Relaxed structures from a DFT study of S at the coincidence interface of Mo(110) with Si-terminated 3C-SiC(111)

They can include metastable forms and reference structures, such as a clean host or a free molecule. Learned potentials proposed many of the starting structures, and made any amorphous part.

A periodic cell (C40Mo69SSi40), relaxed in r2SCAN with the first 32 atoms held:
150
Lattice="-2.7286 7.7175 0 -10.9142 0 0 0.1092 -0.5503 23.1472" pbc="T T T"
Si -10.949 0.038 20.033
Si -5.492 0.038 20.033
Si -10.917 6.227 20.016
Si -5.46 6.227 20.016
Si -8.182 1.572 20.094
Si -2.725 1.572 20.094
Si -10.912 3.148 20.081
Si -5.455 3.148 20.081
Si -8.202 4.701 20.083
Si -2.745 4.701 20.083
C -7.278 0.025 20.551
C -1.821 0.025 20.551
C -10.006 4.699 20.576
C -4.549 4.699 20.576
C -12.711 6.24 20.667
C -7.254 6.24 20.667
C -10.028 1.592 20.796
C -4.571 1.592 20.796
C -7.26 3.145 20.77
C -1.803 3.145 20.77
Mo -10.318 -0.107 22.623
Mo -4.861 -0.107 22.623
Mo -8.581 2.448 22.64
Mo -3.124 2.448 22.64
Mo -12.339 5.031 22.587
Mo -6.882 5.031 22.587
Mo -7.63 -0.115 22.688
Mo -2.173 -0.115 22.688
Mo -11.343 2.441 22.689
Mo -5.886 2.441 22.689
Mo -9.587 5.02 22.696
Mo -4.13 5.02 22.696
Mo -9.597 1.714 1.725
Mo -6.862 1.73 1.683
Mo -4.141 1.714 1.722
Mo -1.404 1.73 1.686
Mo -10.54 4.279 1.676
Mo -7.806 4.3 1.713
Mo -5.084 4.278 1.674
Mo -2.346 4.297 1.71
Mo -11.446 6.848 1.718
Mo -8.689 6.867 1.728
Mo -5.992 6.852 1.711
Mo -3.23 6.866 1.729
Mo -10.514 0.435 3.929
Mo -5.066 0.439 3.924
Mo -2.325 0.429 3.944
Mo -11.417 3.005 3.936
Mo -8.693 3.005 3.924
Mo -5.97 3.008 3.935
Mo -3.229 3.013 3.917
Mo -12.315 5.578 3.936
Mo -6.861 5.571 3.932
Mo -4.138 5.595 3.931
Mo -7.788 0.437 3.957
Mo -9.598 5.586 3.95
Mo -4.145 1.733 6.136
Mo -1.4 1.736 6.146
Mo -11.415 6.873 6.143
Mo -5.96 6.885 6.122
Mo -3.217 6.872 6.149
Mo -6.87 1.735 6.155
Mo -9.616 1.751 6.183
Mo -10.475 4.288 6.167
Mo -7.783 4.286 6.18
Mo -5.022 4.285 6.157
Mo -2.312 4.289 6.153
Mo -8.677 6.865 6.151
Mo -7.874 0.484 8.335
Mo -5.841 2.991 8.34
Mo -6.775 5.579 8.316
Mo -10.567 0.42 8.434
Mo -5.123 0.415 8.428
Mo -2.401 0.503 8.359
Mo -11.355 3.019 8.434
Mo -3.229 3.02 8.397
Mo -12.26 5.522 8.401
Mo -9.546 5.639 8.422
Mo -4.043 5.665 8.405
Mo -8.681 3.031 8.514
S -7.04 3.987 10.141
Mo -7.217 -0.112 10.624
Mo -1.679 -0.046 10.632
Mo -4.371 1.533 10.63
Mo -10.04 1.601 10.638
Mo -1.906 3.193 10.628
Mo -4.717 4.564 10.6
Mo -10.345 4.687 10.624
Mo -12.96 6.225 10.665
Mo -7.598 6.297 10.653
Si -8.249 1.613 12.454
Si -11.007 3.124 12.535
Si -5.551 3.079 12.496
Si -8.335 4.659 12.515
Si -2.835 4.671 12.541
Si -5.537 6.222 12.511
Si -0.067 0.047 12.578
Si -5.551 0.073 12.552
Si -2.769 1.572 12.558
Si -11.022 6.237 12.559
C -10.07 1.591 13.142
C -4.599 1.578 13.149
C -7.356 3.139 13.109
C -4.646 4.653 13.132
C -7.36 6.207 13.12
C -1.882 0.031 13.175
C -7.363 0.063 13.16
C -1.893 3.128 13.163
C -10.113 4.677 13.16
C -12.818 6.214 13.183
Si -7.339 0.05 15.042
Si -10.059 1.59 15.035
Si -4.601 1.585 15.044
Si -7.339 3.131 15.014
Si -10.07 4.675 15.046
Si -4.614 4.666 15.031
Si -7.332 6.21 15.024
Si -1.875 0.036 15.058
Si -1.879 3.127 15.052
Si -12.789 6.212 15.062
C -3.687 0.042 15.637
C -9.144 0.051 15.645
C -6.417 1.59 15.643
C -9.147 3.133 15.646
C -3.691 3.131 15.65
C -6.418 4.667 15.632
C -9.139 6.218 15.636
C -3.685 6.206 15.65
C -0.959 1.584 15.653
C -11.874 4.665 15.653
Si -9.123 0.049 17.541
Si -3.668 0.044 17.539
Si -11.855 4.67 17.549
Si -6.4 4.672 17.536
Si -9.126 6.214 17.544
Si -6.406 1.593 17.551
Si -0.947 1.59 17.558
Si -9.13 3.137 17.556
Si -3.676 3.136 17.56
Si -3.672 6.209 17.552
C -10.924 0.047 18.145
C -5.468 0.051 18.142
C -10.943 6.217 18.115
C -5.489 6.214 18.116
C -8.222 1.603 18.175
C -2.766 1.6 18.174
C -10.944 3.12 18.173
C -5.49 3.123 18.17
C -8.195 4.672 18.161
C -2.738 4.669 18.167

A periodic cell (C40Mo69SSi40), relaxed in r2SCAN with the first 32 atoms held:
150
Lattice="-2.7286 7.7175 0 -10.9142 0 0 0.1092 -0.5503 23.1472" pbc="T T T"
Si -10.949 0.038 20.033
Si -5.492 0.038 20.033
Si -10.917 6.227 20.016
Si -5.46 6.227 20.016
Si -8.182 1.572 20.094
Si -2.725 1.572 20.094
Si -10.912 3.148 20.081
Si -5.455 3.148 20.081
Si -8.202 4.701 20.083
Si -2.745 4.701 20.083
C -7.278 0.025 20.551
C -1.821 0.025 20.551
C -10.006 4.699 20.576
C -4.549 4.699 20.576
C -12.711 6.24 20.667
C -7.254 6.24 20.667
C -10.028 1.592 20.796
C -4.571 1.592 20.796
C -7.26 3.145 20.77
C -1.803 3.145 20.77
Mo -10.318 -0.107 22.623
Mo -4.861 -0.107 22.623
Mo -8.581 2.448 22.64
Mo -3.124 2.448 22.64
Mo -12.339 5.031 22.587
Mo -6.882 5.031 22.587
Mo -7.63 -0.115 22.688
Mo -2.173 -0.115 22.688
Mo -11.343 2.441 22.689
Mo -5.886 2.441 22.689
Mo -9.587 5.02 22.696
Mo -4.13 5.02 22.696
Mo -9.607 1.706 1.732
Mo -6.874 1.723 1.695
Mo -4.156 1.706 1.723
Mo -1.417 1.723 1.687
Mo -10.555 4.275 1.68
Mo -7.821 4.292 1.715
Mo -5.098 4.273 1.679
Mo -2.369 4.297 1.722
Mo -11.466 6.844 1.72
Mo -6.003 6.844 1.728
Mo -8.708 6.862 1.734
Mo -3.245 6.867 1.728
Mo -10.56 0.424 3.943
Mo -5.089 0.418 3.94
Mo -11.46 2.996 3.936
Mo -8.723 2.991 3.923
Mo -6.001 2.991 3.931
Mo -3.259 2.996 3.915
Mo -12.352 5.567 3.938
Mo -6.896 5.559 3.933
Mo -7.805 0.421 3.982
Mo -2.368 0.42 3.965
Mo -9.629 5.575 3.953
Mo -4.184 5.568 3.973
Mo -4.194 1.71 6.107
Mo -7.827 4.247 6.134
Mo -10.533 4.264 6.15
Mo -5.056 4.292 6.129
Mo -9.663 1.711 6.151
Mo -6.889 1.723 6.187
Mo -1.479 1.723 6.176
Mo -2.376 4.278 6.184
Mo -8.715 6.826 6.172
Mo -6.009 6.833 6.201
Mo -11.463 6.852 6.164
Mo -3.264 6.865 6.159
Mo -5.173 0.325 8.418
Mo -10.632 0.434 8.428
Mo -7.96 0.393 8.384
Mo -2.515 0.497 8.41
Mo -8.766 2.949 8.399
Mo -11.41 2.983 8.399
Mo -12.294 5.464 8.405
Mo -9.532 5.571 8.404
Mo -4.045 5.751 8.45
Mo -3.449 3.057 8.453
Mo -6.693 5.158 8.453
S -5.916 2.612 8.72
Mo -7.123 -0.154 10.645
Mo -9.924 1.632 10.626
Mo -7.246 3.171 10.615
Mo -1.925 3.156 10.578
Mo -10.172 4.593 10.594
Mo -4.64 4.685 10.645
Mo -12.848 6.301 10.648
Mo -7.392 6.256 10.552
Mo -1.626 -0.029 10.653
Mo -4.564 1.642 10.659
Si -5.483 0.049 12.535
Si -8.196 1.578 12.501
Si -2.753 1.59 12.508
Si -10.968 3.123 12.514
Si -5.5 3.153 12.525
Si -8.247 4.693 12.483
Si -2.778 4.688 12.511
Si -10.959 6.215 12.524
Si -5.499 6.233 12.506
Si -10.925 0.062 12.559
C -7.298 0.042 13.15
C -1.843 0.056 13.146
C -10.015 1.6 13.138
C -4.573 1.598 13.124
C -7.311 3.143 13.113
C -1.852 3.136 13.132
C -10.045 4.668 13.134
C -4.58 4.686 13.145
C -7.303 6.223 13.133
C -12.759 6.221 13.161
Si -7.299 0.046 15.036
Si -1.842 0.051 15.035
Si -10.023 1.597 15.034
Si -4.572 1.597 15.025
Si -7.306 3.138 15.018
Si -1.847 3.135 15.031
Si -10.029 4.676 15.029
Si -4.571 4.685 15.032
Si -12.751 6.219 15.044
Si -7.297 6.22 15.029
C -9.109 0.055 15.635
C -3.655 0.057 15.626
C -6.388 1.595 15.632
C -0.927 1.594 15.639
C -9.112 3.139 15.64
C -3.659 3.139 15.639
C -11.839 4.67 15.635
C -6.384 4.673 15.626
C -9.106 6.219 15.634
C -3.65 6.224 15.64
Si -9.104 0.052 17.537
Si -3.649 0.052 17.533
Si -6.387 1.596 17.548
Si -11.836 4.673 17.539
Si -6.38 4.675 17.535
Si -9.108 6.216 17.543
Si -3.651 6.218 17.546
Si -0.928 1.595 17.551
Si -9.111 3.141 17.555
Si -3.656 3.14 17.554
C -10.908 0.053 18.141
C -5.452 0.054 18.138
C -10.927 6.219 18.11
C -5.472 6.22 18.109
C -8.205 1.606 18.17
C -2.749 1.605 18.169
C -10.928 3.124 18.167
C -5.472 3.126 18.165
C -8.178 4.675 18.159
C -2.721 4.674 18.159

A slab (C40Mo70SSi40, net moment 2 μB), relaxed in r2SCAN with the first 32 atoms held:
151
Lattice="-2.7286 7.7175 0 -10.9142 0 0 0 0 34.14" pbc="T T F"
Si -5.492 0.038 13.994
Si -0.035 0.038 13.994
Si -10.912 3.148 14.042
Si -5.455 3.148 14.042
Si -8.202 4.701 14.045
Si -2.745 4.701 14.045
Si -10.917 6.227 13.978
Si -5.46 6.227 13.978
Si -8.182 1.572 14.055
Si -2.725 1.572 14.055
C -7.278 0.025 14.513
C -1.821 0.025 14.513
C -10.006 4.699 14.537
C -4.549 4.699 14.537
C -12.711 6.24 14.628
C -7.254 6.24 14.628
C -7.26 3.145 14.731
C -1.803 3.145 14.731
C -10.028 1.592 14.758
C -4.571 1.592 14.758
Mo -12.339 5.031 16.548
Mo -6.882 5.031 16.548
Mo -11.343 2.441 16.65
Mo -8.581 2.448 16.601
Mo -5.886 2.441 16.65
Mo -3.124 2.448 16.601
Mo -13.046 7.61 16.584
Mo -10.358 7.602 16.65
Mo -7.589 7.61 16.584
Mo -4.901 7.602 16.65
Mo -9.587 5.02 16.657
Mo -4.13 5.02 16.657
Si -5.511 0.049 6.502
Si -0.053 0.049 6.502
Si -8.242 1.587 6.505
Si -2.785 1.587 6.505
Si -10.969 3.136 6.501
Si -5.512 3.136 6.501
Si -8.238 4.677 6.5
Si -2.781 4.677 6.5
Si -10.966 6.224 6.502
Si -5.509 6.224 6.502
C -7.318 0.047 7.098
C -1.861 0.047 7.098
C -10.051 1.594 7.099
C -4.594 1.594 7.099
C -7.324 3.131 7.096
C -1.866 3.131 7.096
C -10.049 4.68 7.095
C -4.592 4.68 7.095
C -12.775 6.221 7.094
C -7.318 6.221 7.094
Si -7.311 0.047 8.998
Si -1.854 0.047 8.998
Si -10.044 1.595 9.001
Si -4.587 1.594 9.001
Si -7.317 3.132 8.998
Si -1.86 3.132 8.998
Si -10.041 4.679 8.997
Si -4.584 4.679 8.997
Si -12.766 6.221 8.996
Si -7.309 6.221 8.996
C -9.122 0.054 9.605
C -3.665 0.054 9.605
C -6.401 1.59 9.619
C -0.944 1.591 9.619
C -9.128 3.138 9.62
C -3.671 3.138 9.62
C -11.852 4.671 9.606
C -6.395 4.671 9.606
C -9.117 6.221 9.611
C -3.66 6.221 9.611
Si -9.112 0.05 11.498
Si -3.654 0.05 11.498
Si -6.394 1.593 11.516
Si -0.937 1.593 11.516
Si -9.121 3.14 11.52
Si -3.663 3.14 11.52
Si -11.844 4.675 11.501
Si -6.387 4.675 11.5
Si -9.114 6.217 11.507
Si -3.657 6.217 11.507
C -10.913 0.053 12.111
C -5.456 0.053 12.111
C -8.213 1.605 12.144
C -2.756 1.604 12.143
C -10.936 3.124 12.139
C -5.479 3.124 12.139
C -8.185 4.675 12.132
C -2.728 4.675 12.132
C -10.934 6.22 12.082
C -5.477 6.219 12.082
Mo -9.498 1.16 18.832
Mo -6.761 1.178 18.794
Mo -4.041 1.16 18.834
Mo -1.304 1.177 18.793
Mo -10.442 3.725 18.786
Mo -7.707 3.746 18.82
Mo -4.987 3.727 18.782
Mo -2.249 3.746 18.822
Mo -11.347 6.299 18.824
Mo -8.592 6.312 18.835
Mo -5.893 6.3 18.828
Mo -3.132 6.312 18.838
Mo -8.605 2.448 21.035
Mo -11.337 2.451 21.037
Mo -5.874 2.45 21.037
Mo -3.151 2.452 21.015
Mo -12.235 5.014 21.047
Mo -9.514 5.033 21.05
Mo -6.781 5.021 21.029
Mo -13.152 7.592 21.025
Mo -7.704 7.601 21.044
Mo -4.054 5.028 21.055
Mo -10.425 7.58 21.056
Mo -4.967 7.591 21.058
Mo -1.334 1.168 23.247
Mo -9.516 1.162 23.269
Mo -6.783 1.151 23.273
Mo -4.063 1.156 23.27
Mo -7.699 3.74 23.271
Mo -4.969 3.736 23.261
Mo -2.233 3.745 23.284
Mo -10.423 3.753 23.278
Mo -11.331 6.316 23.281
Mo -8.602 6.295 23.283
Mo -5.884 6.311 23.258
Mo -3.142 6.306 23.262
Mo -5.914 2.437 25.471
Mo -11.321 2.454 25.49
Mo -8.604 2.451 25.462
Mo -3.164 2.454 25.517
Mo -9.527 5.018 25.527
Mo -6.796 5.025 25.516
Mo -4.064 5.021 25.501
Mo -13.14 7.603 25.482
Mo -10.411 7.583 25.514
Mo -7.697 7.581 25.539
Mo -4.964 7.594 25.479
Mo -12.258 5.04 25.565
Mo -1.312 1.139 27.63
Mo -9.593 1.199 27.59
Mo -4.026 1.185 27.563
Mo -6.82 1.296 27.557
Mo -10.384 3.588 27.567
Mo -7.596 3.675 27.634
Mo -2.205 3.663 27.625
Mo -5.829 6.362 27.62
Mo -5.057 3.766 27.692
Mo -3.273 6.396 27.651
S -3.553 4.711 29.364

A slab (C40Mo70SSi40, net moment 2 μB), relaxed in r2SCAN with the first 32 atoms held:
151
Lattice="-2.7286 7.7175 0 -10.9142 0 0 0 0 34.14" pbc="T T F"
Si -5.492 0.038 13.994
Si -0.035 0.038 13.994
Si -10.912 3.148 14.042
Si -5.455 3.148 14.042
Si -8.202 4.701 14.045
Si -2.745 4.701 14.045
Si -10.917 6.227 13.978
Si -5.46 6.227 13.978
Si -8.182 1.572 14.055
Si -2.725 1.572 14.055
C -7.278 0.025 14.513
C -1.821 0.025 14.513
C -10.006 4.699 14.537
C -4.549 4.699 14.537
C -12.711 6.24 14.628
C -7.254 6.24 14.628
C -7.26 3.145 14.731
C -1.803 3.145 14.731
C -10.028 1.592 14.758
C -4.571 1.592 14.758
Mo -12.339 5.031 16.548
Mo -6.882 5.031 16.548
Mo -11.343 2.441 16.65
Mo -8.581 2.448 16.601
Mo -5.886 2.441 16.65
Mo -3.124 2.448 16.601
Mo -13.046 7.61 16.584
Mo -10.358 7.602 16.65
Mo -7.589 7.61 16.584
Mo -4.901 7.602 16.65
Mo -9.587 5.02 16.657
Mo -4.13 5.02 16.657
Si -5.511 0.048 6.502
Si -0.054 0.048 6.502
Si -8.242 1.587 6.505
Si -2.785 1.587 6.505
Si -10.97 3.136 6.501
Si -5.512 3.136 6.501
Si -8.239 4.677 6.5
Si -2.782 4.677 6.5
Si -10.966 6.224 6.502
Si -5.509 6.224 6.502
C -7.318 0.047 7.099
C -1.861 0.047 7.099
C -10.051 1.594 7.099
C -4.594 1.594 7.099
C -7.324 3.131 7.096
C -1.867 3.131 7.096
C -10.049 4.68 7.095
C -4.592 4.68 7.095
C -12.776 6.221 7.094
C -7.319 6.221 7.094
Si -7.311 0.047 8.998
Si -1.854 0.047 8.999
Si -10.044 1.594 9.001
Si -4.587 1.594 9.001
Si -7.317 3.132 8.998
Si -1.86 3.132 8.998
Si -10.041 4.679 8.997
Si -4.584 4.679 8.997
Si -12.766 6.221 8.996
Si -7.309 6.221 8.996
C -9.122 0.054 9.605
C -3.665 0.053 9.605
C -6.401 1.59 9.619
C -0.944 1.59 9.619
C -9.128 3.137 9.62
C -3.671 3.137 9.62
C -11.852 4.671 9.606
C -6.395 4.671 9.606
C -9.117 6.221 9.611
C -3.66 6.221 9.612
Si -9.112 0.05 11.498
Si -3.655 0.05 11.498
Si -6.395 1.593 11.516
Si -0.937 1.593 11.516
Si -9.121 3.14 11.52
Si -3.664 3.14 11.52
Si -11.844 4.674 11.501
Si -6.387 4.675 11.5
Si -9.115 6.217 11.507
Si -3.658 6.217 11.507
C -10.914 0.052 12.111
C -5.456 0.052 12.111
C -8.213 1.604 12.144
C -2.756 1.604 12.143
C -10.937 3.124 12.139
C -5.48 3.124 12.139
C -8.185 4.675 12.132
C -2.728 4.674 12.132
C -10.934 6.219 12.082
C -5.477 6.219 12.082
Mo -9.497 1.16 18.833
Mo -6.76 1.178 18.795
Mo -4.041 1.159 18.833
Mo -1.302 1.177 18.794
Mo -10.442 3.725 18.786
Mo -7.706 3.745 18.821
Mo -4.987 3.726 18.784
Mo -2.249 3.745 18.821
Mo -11.347 6.298 18.823
Mo -8.591 6.313 18.836
Mo -5.892 6.299 18.827
Mo -3.133 6.312 18.84
Mo -11.338 2.449 21.04
Mo -8.604 2.448 21.032
Mo -3.146 2.449 21.016
Mo -5.869 2.451 21.04
Mo -12.231 5.015 21.045
Mo -6.783 5.02 21.031
Mo -13.149 7.593 21.027
Mo -7.7 7.599 21.043
Mo -9.514 5.031 21.051
Mo -4.052 5.026 21.052
Mo -10.42 7.585 21.057
Mo -4.968 7.593 21.06
Mo -9.514 1.165 23.274
Mo -6.793 1.151 23.267
Mo -4.065 1.157 23.276
Mo -1.331 1.165 23.261
Mo -10.413 3.746 23.27
Mo -7.692 3.734 23.276
Mo -4.96 3.731 23.264
Mo -2.23 3.744 23.274
Mo -11.336 6.314 23.283
Mo -8.597 6.299 23.286
Mo -5.873 6.304 23.255
Mo -3.148 6.311 23.257
Mo -8.604 2.447 25.485
Mo -5.882 2.433 25.506
Mo -3.144 2.447 25.514
Mo -11.329 2.472 25.506
Mo -9.524 5.017 25.522
Mo -6.785 5.015 25.517
Mo -4.054 5.021 25.496
Mo -12.222 5.073 25.5
Mo -7.729 7.549 25.497
Mo -13.15 7.6 25.511
Mo -10.413 7.594 25.519
Mo -4.973 7.597 25.498
Mo -9.621 1.246 27.613
Mo -4.077 1.162 27.584
Mo -6.781 1.254 27.567
Mo -10.406 3.639 27.562
Mo -7.59 3.655 27.609
Mo -2.267 3.766 27.583
Mo -5.775 6.292 27.609
Mo -3.243 6.314 27.617
Mo -1.288 1.138 27.703
Mo -5.015 3.769 27.69
S -2.847 2.237 29.364

A slab (C40Mo70SSi40, net moment 2.8 μB), relaxed in r2SCAN with the first 32 atoms held:
151
Lattice="-2.7286 7.7175 0 -10.9142 0 0 0 0 34.14" pbc="T T F"
Si -5.492 0.038 13.994
Si -0.035 0.038 13.994
Si -10.912 3.148 14.042
Si -5.455 3.148 14.042
Si -8.202 4.701 14.045
Si -2.745 4.701 14.045
Si -10.917 6.227 13.978
Si -5.46 6.227 13.978
Si -8.182 1.572 14.055
Si -2.725 1.572 14.055
C -7.278 0.025 14.513
C -1.821 0.025 14.513
C -10.006 4.699 14.537
C -4.549 4.699 14.537
C -12.711 6.24 14.628
C -7.254 6.24 14.628
C -7.26 3.145 14.731
C -1.803 3.145 14.731
C -10.028 1.592 14.758
C -4.571 1.592 14.758
Mo -12.339 5.031 16.548
Mo -6.882 5.031 16.548
Mo -11.343 2.441 16.65
Mo -8.581 2.448 16.601
Mo -5.886 2.441 16.65
Mo -3.124 2.448 16.601
Mo -13.046 7.61 16.584
Mo -10.358 7.602 16.65
Mo -7.589 7.61 16.584
Mo -4.901 7.602 16.65
Mo -9.587 5.02 16.657
Mo -4.13 5.02 16.657
S -3.672 0.065 4.837
Si -10.961 3.117 6.437
Si -2.788 4.69 6.412
Si -10.954 6.209 6.444
Si -0.062 0.044 6.503
Si -8.231 1.599 6.453
Si -5.526 3.139 6.483
Si -8.238 4.68 6.507
Si -5.38 0.057 6.568
Si -2.849 1.485 6.562
Si -5.575 6.334 6.569
C -7.25 0.047 6.976
C -1.905 3.083 6.966
C -4.626 4.738 6.98
C -10.043 1.582 7.069
C -7.325 3.134 7.087
C -10.055 4.668 7.069
C -12.767 6.214 7.055
C -1.845 0.05 7.188
C -4.607 1.63 7.185
C -7.332 6.206 7.187
Si -7.288 0.044 8.965
Si -10.038 1.594 8.981
Si -7.32 3.131 8.998
Si -1.871 3.117 8.954
Si -10.045 4.671 8.98
Si -4.593 4.703 8.97
Si -12.761 6.215 8.968
Si -1.841 0.049 9.061
Si -4.598 1.611 9.062
Si -7.318 6.211 9.063
C -9.106 0.048 9.557
C -3.667 0.058 9.63
C -6.41 1.588 9.618
C -0.937 1.602 9.609
C -9.129 3.135 9.601
C -3.672 3.16 9.592
C -11.861 4.657 9.558
C -6.389 4.665 9.605
C -9.13 6.216 9.605
C -3.65 6.216 9.604
Si -9.106 0.048 11.483
Si -3.655 0.051 11.521
Si -6.403 1.59 11.525
Si -0.933 1.603 11.518
Si -9.121 3.14 11.516
Si -3.66 3.151 11.519
Si -11.847 4.668 11.486
Si -6.381 4.669 11.509
Si -9.124 6.214 11.513
Si -3.651 6.212 11.512
C -5.462 0.05 12.105
C -10.91 0.054 12.09
C -8.217 1.602 12.13
C -2.754 1.611 12.13
C -10.934 3.129 12.126
C -5.476 3.12 12.127
C -8.183 4.674 12.116
C -2.723 4.675 12.121
C -10.94 6.214 12.062
C -5.472 6.217 12.074
Mo -9.497 1.158 18.832
Mo -6.761 1.177 18.795
Mo -4.041 1.157 18.833
Mo -1.303 1.175 18.792
Mo -10.443 3.723 18.785
Mo -7.708 3.743 18.82
Mo -4.988 3.725 18.782
Mo -2.25 3.743 18.822
Mo -11.347 6.296 18.823
Mo -8.593 6.311 18.836
Mo -5.893 6.296 18.825
Mo -3.132 6.311 18.838
Mo -11.335 2.447 21.037
Mo -8.605 2.447 21.035
Mo -5.873 2.447 21.037
Mo -3.148 2.447 21.013
Mo -12.231 5.012 21.045
Mo -6.784 5.019 21.029
Mo -13.15 7.589 21.025
Mo -7.703 7.596 21.041
Mo -9.514 5.032 21.052
Mo -4.055 5.024 21.051
Mo -10.424 7.581 21.059
Mo -4.969 7.589 21.058
Mo -1.329 1.162 23.25
Mo -6.788 1.144 23.274
Mo -9.516 1.16 23.275
Mo -4.067 1.15 23.276
Mo -10.421 3.746 23.279
Mo -7.695 3.731 23.273
Mo -4.965 3.728 23.254
Mo -2.23 3.741 23.274
Mo -11.333 6.313 23.285
Mo -8.605 6.294 23.287
Mo -5.884 6.307 23.254
Mo -3.14 6.301 23.256
Mo -8.604 2.444 25.471
Mo -5.893 2.438 25.494
Mo -3.148 2.443 25.511
Mo -11.318 2.451 25.494
Mo -12.248 5.028 25.541
Mo -9.526 5.021 25.523
Mo -6.799 5.022 25.505
Mo -4.066 5.02 25.478
Mo -13.141 7.583 25.504
Mo -10.415 7.584 25.523
Mo -7.693 7.577 25.54
Mo -4.959 7.585 25.479
Mo -1.295 1.112 27.631
Mo -9.604 1.219 27.612
Mo -4.003 1.176 27.568
Mo -6.82 1.288 27.57
Mo -10.395 3.595 27.569
Mo -7.607 3.664 27.612
Mo -2.295 3.709 27.569
Mo -5.004 3.77 27.63
Mo -5.767 6.28 27.633
Mo -3.26 6.322 27.633

A slab (C40Mo69SSi40, net moment 2 μB), relaxed in r2SCAN with the first 32 atoms held:
150
Lattice="-2.7286 7.7175 0 -10.9142 0 0 0 0 34.14" pbc="T T F"
Si -5.492 0.038 13.994
Si -0.035 0.038 13.994
Si -10.912 3.148 14.042
Si -5.455 3.148 14.042
Si -8.202 4.701 14.045
Si -2.745 4.701 14.045
Si -10.917 6.227 13.978
Si -5.46 6.227 13.978
Si -8.182 1.572 14.055
Si -2.725 1.572 14.055
C -7.278 0.025 14.513
C -1.821 0.025 14.513
C -10.006 4.699 14.537
C -4.549 4.699 14.537
C -12.711 6.24 14.628
C -7.254 6.24 14.628
C -7.26 3.145 14.731
C -1.803 3.145 14.731
C -10.028 1.592 14.758
C -4.571 1.592 14.758
Mo -12.339 5.031 16.548
Mo -6.882 5.031 16.548
Mo -11.343 2.441 16.65
Mo -8.581 2.448 16.601
Mo -5.886 2.441 16.65
Mo -3.124 2.448 16.601
Mo -13.046 7.61 16.584
Mo -10.358 7.602 16.65
Mo -7.589 7.61 16.584
Mo -4.901 7.602 16.65
Mo -9.587 5.02 16.657
Mo -4.13 5.02 16.657
Si -5.511 0.048 6.502
Si -0.054 0.048 6.502
Si -8.242 1.587 6.505
Si -2.785 1.587 6.505
Si -10.97 3.136 6.501
Si -5.512 3.136 6.501
Si -8.239 4.677 6.5
Si -2.782 4.677 6.5
Si -10.967 6.224 6.502
Si -5.509 6.224 6.502
C -7.318 0.047 7.099
C -1.861 0.047 7.099
C -10.052 1.594 7.099
C -4.594 1.594 7.099
C -7.324 3.131 7.096
C -1.867 3.131 7.096
C -10.049 4.68 7.095
C -4.592 4.68 7.095
C -12.776 6.221 7.095
C -7.319 6.221 7.094
Si -7.311 0.047 8.999
Si -1.854 0.047 8.999
Si -10.044 1.594 9.001
Si -4.587 1.594 9.001
Si -7.317 3.132 8.998
Si -1.86 3.132 8.998
Si -10.041 4.679 8.997
Si -4.584 4.679 8.997
Si -12.766 6.221 8.996
Si -7.309 6.221 8.996
C -9.122 0.054 9.606
C -3.665 0.054 9.605
C -6.401 1.59 9.62
C -0.944 1.59 9.62
C -9.128 3.137 9.62
C -3.671 3.137 9.62
C -11.853 4.671 9.606
C -6.396 4.671 9.606
C -9.118 6.221 9.612
C -3.66 6.221 9.612
Si -3.655 0.05 11.498
Si -9.112 0.05 11.498
Si -6.395 1.593 11.516
Si -0.938 1.593 11.516
Si -9.121 3.14 11.52
Si -3.664 3.14 11.52
Si -11.844 4.675 11.501
Si -6.387 4.675 11.5
Si -9.115 6.217 11.507
Si -3.658 6.217 11.507
C -10.914 0.053 12.111
C -5.456 0.053 12.111
C -8.213 1.604 12.144
C -2.756 1.604 12.144
C -10.937 3.124 12.139
C -5.48 3.124 12.139
C -8.185 4.675 12.132
C -2.728 4.674 12.132
C -10.934 6.219 12.082
C -5.477 6.219 12.082
Mo -9.498 1.159 18.834
Mo -6.762 1.178 18.793
Mo -4.041 1.16 18.835
Mo -1.303 1.178 18.797
Mo -10.439 3.723 18.786
Mo -7.707 3.747 18.822
Mo -4.987 3.724 18.781
Mo -2.247 3.746 18.822
Mo -11.348 6.297 18.822
Mo -8.591 6.311 18.839
Mo -5.894 6.301 18.823
Mo -3.133 6.311 18.836
Mo -11.338 2.452 21.033
Mo -8.602 2.45 21.035
Mo -5.872 2.452 21.046
Mo -3.154 2.454 21.021
Mo -12.234 5.014 21.041
Mo -6.772 5.016 21.031
Mo -4.051 5.036 21.044
Mo -13.142 7.598 21.033
Mo -7.702 7.601 21.038
Mo -9.517 5.035 21.058
Mo -10.418 7.587 21.061
Mo -4.966 7.588 21.058
Mo -1.33 1.172 23.25
Mo -6.794 1.14 23.279
Mo -9.533 1.169 23.258
Mo -4.059 1.152 23.27
Mo -10.419 3.75 23.281
Mo -7.696 3.735 23.276
Mo -4.972 3.72 23.278
Mo -2.224 3.745 23.262
Mo -11.322 6.333 23.302
Mo -8.585 6.291 23.268
Mo -5.892 6.31 23.253
Mo -3.143 6.3 23.266
Mo -10.407 7.562 25.433
Mo -8.576 2.427 25.485
Mo -11.333 2.463 25.488
Mo -5.867 2.459 25.473
Mo -3.145 2.457 25.527
Mo -9.511 5.03 25.514
Mo -6.805 5.018 25.536
Mo -4.037 5.048 25.456
Mo -13.141 7.609 25.526
Mo -7.709 7.615 25.512
Mo -4.967 7.593 25.491
Mo -12.239 5.04 25.557
Mo -7.66 3.52 27.516
Mo -4.091 1.171 27.586
Mo -9.717 1.3 27.65
Mo -10.388 3.617 27.595
Mo -2.275 3.703 27.568
Mo -4.918 3.815 27.645
Mo -5.8 6.289 27.589
Mo -3.243 6.329 27.609
Mo -1.311 1.126 27.653
S -6.059 2.064 28.792
